Relaxed point defects in HfW2O8 (P2/c)

Each is one defect in a periodic cell, named by the atoms that it adds and removes. Nearby atoms may have rearranged, and its site needn't be the most stable one. Unless it was free, the lattice is the bulk crystal's, which may come from another functional.

W in place of one O atom (Hf8O63W17, charge +5, atomic moments summing to 0.9 μB), loosely relaxed in r2SCAN:
88
Lattice="0.0897 5.8645 9.5451 -0.0897 5.8645 -9.5451 -9.8925 5.8645 -0.0099" pbc="T T T"
Hf -1.333 6.886 -7.128
O -7.916 12.546 -5.954
O -0.675 5.309 -5.896
O -3.025 6.778 -5.913
O -5.595 11.08 -5.937
O -7.771 9.461 -5.78
O -5.45 8.085 -5.723
O -0.441 8.108 -5.694
O -2.762 9.23 -5.56
W -1.349 4.006 -4.908
W -6.328 9.875 -4.839
W -3.921 7.706 -4.675
W -8.639 13.536 -4.647
O -4.618 9.403 -3.753
O -7.226 8.236 -3.661
O -9.619 9.462 -3.748
O -4.376 6.358 -3.626
O -1.969 5.221 -3.469
O -7.09 10.886 -3.546
O -9.503 12.371 -3.415
O -2.333 7.895 -3.346
Hf -3.702 4.503 -2.558
Hf -3.673 10.764 -2.394
W -1.393 6.823 -2.27
Hf -8.67 10.564 -2.299
O -5.232 4.987 -1.259
O -0.601 5.233 -1.24
O -8.104 6.502 -1.184
O -0.361 7.993 -1.167
O -5.333 10.726 -1.214
O -0.514 10.758 -1.217
O -8.082 12.306 -1.165
O -3.064 12.341 -1.152
O -0.119 2.655 -1.129
O -5.081 8.028 -1.142
O -7.791 15.297 -1.062
O -2.797 3.583 -0.962
O -7.656 9.418 -0.981
O -2.818 9.417 -0.992
W -3.681 7.688 -0.167
W -8.651 7.819 -0.135
W -8.581 13.644 -0.116
W -3.728 13.651 -0.14
W -6.056 4.003 0.021
W -6.033 9.784 0.144
W -1.189 4.003 0.206
W -1.252 9.867 0.164
O -6.983 13.996 0.903
O -9.597 15.204 0.891
O -2.046 2.391 1.022
O -4.65 3.582 1.01
O -6.986 8.113 0.961
O -2.054 8.162 1.001
O -4.538 9.288 0.997
O -9.567 9.562 1.046
O -6.792 5.239 1.087
O -4.398 6.666 1.118
O -1.855 5.333 1.172
O -9.496 6.928 1.177
O -6.728 11.066 1.154
O -1.839 11.146 1.243
O -9.354 12.684 1.198
O -4.472 12.734 1.23
Hf -6.139 6.733 2.332
Hf -6.207 12.659 2.346
Hf -1.155 6.919 2.375
O -0.585 5.259 3.538
O -5.621 11.068 3.523
O -2.791 6.906 3.633
O -7.877 12.739 3.556
O -5.313 8.1 3.727
O -7.809 9.274 3.706
O -2.744 9.521 3.738
O -0.395 8.263 3.831
W -1.122 3.987 4.638
W -6.331 9.817 4.569
W -3.729 7.81 4.855
W -8.587 13.668 4.938
O -4.757 9.393 5.675
O -7.116 8.118 5.813
O -9.485 9.375 5.794
O -4.217 6.488 5.929
O -7.034 10.802 5.885
O -9.278 12.364 5.937
O -1.883 4.859 6.017
O -2.468 8.621 5.998
Hf -8.64 10.778 7.16
O -5.06 8.228 8.41

W in place of one O atom (Hf8O63W17, charge +7, atomic moments summing to 1 μB), loosely relaxed in r2SCAN:
88
Lattice="0.0897 5.8645 9.5451 -0.0897 5.8645 -9.5451 -9.8925 5.8645 -0.0099" pbc="T T T"
Hf -1.335 6.843 -7.097
O -3.126 6.725 -6.007
O -5.477 11.064 -6.049
O -7.855 12.53 -5.99
O -0.663 5.327 -5.881
O -5.559 8.09 -5.795
O -7.776 9.531 -5.79
O -0.414 8.137 -5.699
O -2.684 9.023 -5.241
W -1.362 3.993 -4.948
W -6.291 9.961 -4.92
W -4.034 7.729 -4.841
W -8.562 13.572 -4.749
O -4.669 9.419 -3.799
O -9.684 9.529 -3.727
O -6.91 11.131 -3.683
O -1.954 5.382 -3.526
O -4.258 6.561 -3.544
O -7.389 8.588 -3.508
O -9.424 12.372 -3.517
Hf -3.702 4.624 -2.496
Hf -8.345 10.442 -2.466
Hf -3.762 10.802 -2.408
W -1.004 6.454 -2.21
O -5.301 4.994 -1.289
O -0.354 4.986 -1.269
O -2.796 6.492 -1.312
O -0.399 7.924 -1.29
O -0.538 10.754 -1.269
O -5.444 10.698 -1.245
O -8.049 12.304 -1.219
O -5.206 14.089 -1.157
O -8.052 6.477 -1.129
O -5.227 8.042 -1.089
O -2.864 9.394 -1.081
O -3.124 12.323 -1.145
O -7.819 15.288 -1.082
O -0.242 2.436 -0.977
O -2.808 3.577 -0.966
O -7.747 9.361 -0.906
W -3.758 7.71 -0.19
W -3.798 13.656 -0.163
W -8.543 13.625 -0.146
W -6.091 4.02 0.016
W -8.682 7.738 -0.049
W -6.083 9.738 0.148
W -1.298 9.863 0.098
W -1.178 3.839 0.269
O -9.644 15.145 0.786
O -2.086 8.147 0.931
O -7.007 13.997 0.888
O -4.671 3.589 0.982
O -7.005 8.102 1.02
O -4.557 9.28 0.977
O -2.113 2.361 1.089
O -6.801 5.251 1.089
O -1.767 5.304 1.108
O -4.391 6.68 1.137
O -9.568 9.448 1.139
O -6.81 11.006 1.167
O -1.835 11.124 1.212
O -9.346 12.675 1.154
O -4.565 12.732 1.194
O -9.474 6.806 1.263
Hf -6.074 6.753 2.312
Hf -1.193 6.895 2.302
Hf -6.282 12.591 2.292
O -0.619 5.28 3.539
O -5.608 11.108 3.543
O -2.772 6.966 3.63
O -7.858 12.805 3.637
O -5.292 8.141 3.746
O -7.795 9.301 3.705
O -2.743 9.554 3.671
O -0.381 8.279 3.824
W -6.314 9.864 4.604
W -1.034 4.039 4.714
W -3.713 7.886 4.839
W -8.626 13.766 4.947
O -4.723 9.497 5.686
O -7.095 8.175 5.796
O -9.473 9.441 5.81
O -4.181 6.57 5.924
O -7.034 10.872 5.88
O -1.909 4.886 6.023
O -2.437 8.761 5.969
O -9.245 12.458 5.97
Hf -8.608 10.843 7.201

W in place of one O atom (Hf8O63W17, charge -1, atomic moments summing to 0.8 μB), loosely relaxed in r2SCAN:
88
Lattice="0.0897 5.8645 9.5451 -0.0897 5.8645 -9.5451 -9.8925 5.8645 -0.0099" pbc="T T T"
Hf -1.267 6.915 -7.153
O -0.671 5.218 -6.012
O -5.602 11.074 -5.969
O -2.815 6.785 -5.863
O -7.999 12.615 -5.94
O -5.458 8.16 -5.817
O -7.777 9.439 -5.817
O -2.896 9.369 -5.661
W -1.336 3.929 -4.978
W -6.23 9.728 -4.97
W -8.729 13.813 -4.678
W -3.365 7.795 -4.438
O -9.551 9.441 -3.813
O -7.17 8.158 -3.737
O -4.59 9.362 -3.706
O -2.054 4.862 -3.586
O -6.97 10.736 -3.572
O -9.579 12.328 -3.647
O -4.381 6.508 -3.515
W -1.087 7.777 -3.093
Hf -3.762 4.982 -2.452
Hf -8.617 10.709 -2.457
Hf -3.862 10.726 -2.388
O -0.465 4.922 -1.265
O -0.384 8.156 -1.258
O -8.133 12.407 -1.29
O -5.409 4.934 -1.192
O -7.939 6.578 -1.198
O -0.421 10.795 -1.208
O -3.122 12.334 -1.178
O -0.291 2.302 -1.088
O -3.071 6.48 -1.126
O -2.837 9.421 -1.065
O -5.461 10.843 -1.144
O -2.873 3.56 -1.007
O -5.215 8.217 -0.989
O -7.805 9.472 -1.002
O -5.259 14.047 -1.04
O -7.822 15.317 -1.01
W -8.713 7.812 -0.153
W -3.757 13.637 -0.16
W -8.688 13.658 -0.144
W -3.767 7.735 -0.033
W -6.135 3.956 0.131
W -1.207 3.965 0.08
W -1.256 9.848 0.097
W -6.127 9.81 0.197
O -7.077 13.956 0.935
O -9.632 15.183 0.911
O -2.09 2.293 0.977
O -7.047 8.177 1.023
O -2.11 8.179 0.968
O -9.611 9.418 0.983
O -4.686 3.547 1.068
O -1.879 5.237 1.133
O -4.625 9.442 1.089
O -9.467 12.637 1.099
O -6.837 5.217 1.188
O -9.404 6.777 1.153
O -6.824 11.087 1.225
O -1.845 11.126 1.161
O -4.468 12.675 1.215
O -4.55 6.789 1.26
Hf -6.102 12.682 2.434
Hf -1.144 6.63 2.506
Hf -6.302 6.795 2.467
O -7.852 12.678 3.525
O -0.25 2.402 3.558
O -0.547 5.195 3.605
O -2.896 6.768 3.551
O -5.484 11.077 3.584
O -0.341 8.153 3.749
O -7.619 9.381 3.705
O -2.749 9.388 3.707
O -5.299 8.11 3.794
W -6.137 9.792 4.64
W -1.313 3.898 4.876
W -3.607 7.728 4.907
W -8.558 13.652 4.888
O -9.254 9.72 5.719
O -2.122 8.126 5.793
O -4.498 9.398 5.769
O -7.165 8.17 5.855
O -4.318 6.462 5.952
O -6.819 10.79 5.979
O -9.235 12.416 5.977
O -2.016 4.997 6.123
Hf -8.498 10.877 7.174

W in place of one Hf atom (Hf7O64W17, charge +1, atomic moments summing to 1 μB), loosely relaxed in r2SCAN:
88
Lattice="0.0897 5.8645 9.5451 -0.0897 5.8645 -9.5451 -9.8925 5.8645 -0.0099" pbc="T T T"
W -1.312 6.886 -7.157
O -2.921 6.858 -6.052
O -0.718 5.361 -5.995
O -5.595 11.123 -5.958
O -7.917 12.682 -5.996
O -0.489 8.088 -5.864
O -5.375 8.156 -5.779
O -7.747 9.434 -5.837
O -2.84 9.446 -5.824
W -1.33 4.007 -4.943
W -6.268 9.821 -4.937
W -3.699 7.785 -4.648
W -8.632 13.634 -4.633
O -2.199 8.158 -3.77
O -4.591 9.409 -3.772
O -9.548 9.466 -3.803
O -7.18 8.177 -3.733
O -2.032 4.941 -3.56
O -4.335 6.457 -3.623
O -6.979 10.778 -3.567
O -9.324 12.336 -3.619
Hf -3.715 4.898 -2.385
Hf -8.658 10.757 -2.41
Hf -3.767 10.757 -2.366
O -5.4 4.907 -1.216
O -0.457 4.922 -1.202
O -8.091 6.457 -1.153
O -3.085 6.492 -1.191
O -5.446 10.779 -1.209
O -0.501 10.805 -1.207
O -3.099 12.337 -1.157
O -8.066 12.363 -1.209
O -5.25 14.011 -1.063
O -0.332 2.294 -0.996
O -5.243 8.178 -1.04
O -0.314 8.233 -1.032
O -7.833 9.408 -1.004
O -2.875 9.467 -0.972
O -7.818 15.319 -1.001
O -2.853 3.551 -0.932
W -3.755 7.783 -0.152
W -8.717 13.657 -0.168
W -8.725 7.785 -0.128
W -3.792 13.636 -0.143
W -6.15 3.981 0.149
W -1.17 3.983 0.154
W -6.156 9.822 0.162
W -1.2 9.871 0.176
O -4.671 3.551 1.046
O -7.049 8.157 1.003
O -2.094 8.206 1.01
O -9.584 9.448 1.047
O -7.053 14.045 0.98
O -2.043 2.227 1.098
O -4.677 9.435 1.062
O -9.618 15.334 1.058
O -6.796 5.279 1.183
O -1.85 5.269 1.192
O -4.462 6.825 1.212
O -6.83 11.123 1.184
O -1.81 11.229 1.231
O -9.439 12.711 1.196
O -4.507 12.682 1.221
O -9.501 6.862 1.279
Hf -6.134 6.86 2.396
Hf -1.221 6.874 2.391
Hf -6.2 12.724 2.374
O -0.592 5.267 3.588
O -2.893 6.846 3.576
O -5.537 11.142 3.587
O -7.87 12.689 3.558
O -7.664 9.414 3.722
O -2.715 9.467 3.712
O -5.281 8.179 3.79
O -0.347 8.204 3.771
W -1.272 3.982 4.624
W -6.185 9.844 4.619
W -3.617 7.793 4.939
W -8.578 13.648 4.923
O -9.483 9.415 5.702
O -7.085 8.147 5.831
O -2.129 8.233 5.815
O -4.517 9.456 5.77
O -1.987 4.921 5.979
O -4.269 6.498 5.978
O -6.936 10.771 5.984
O -9.249 12.356 5.96
Hf -8.618 10.762 7.153
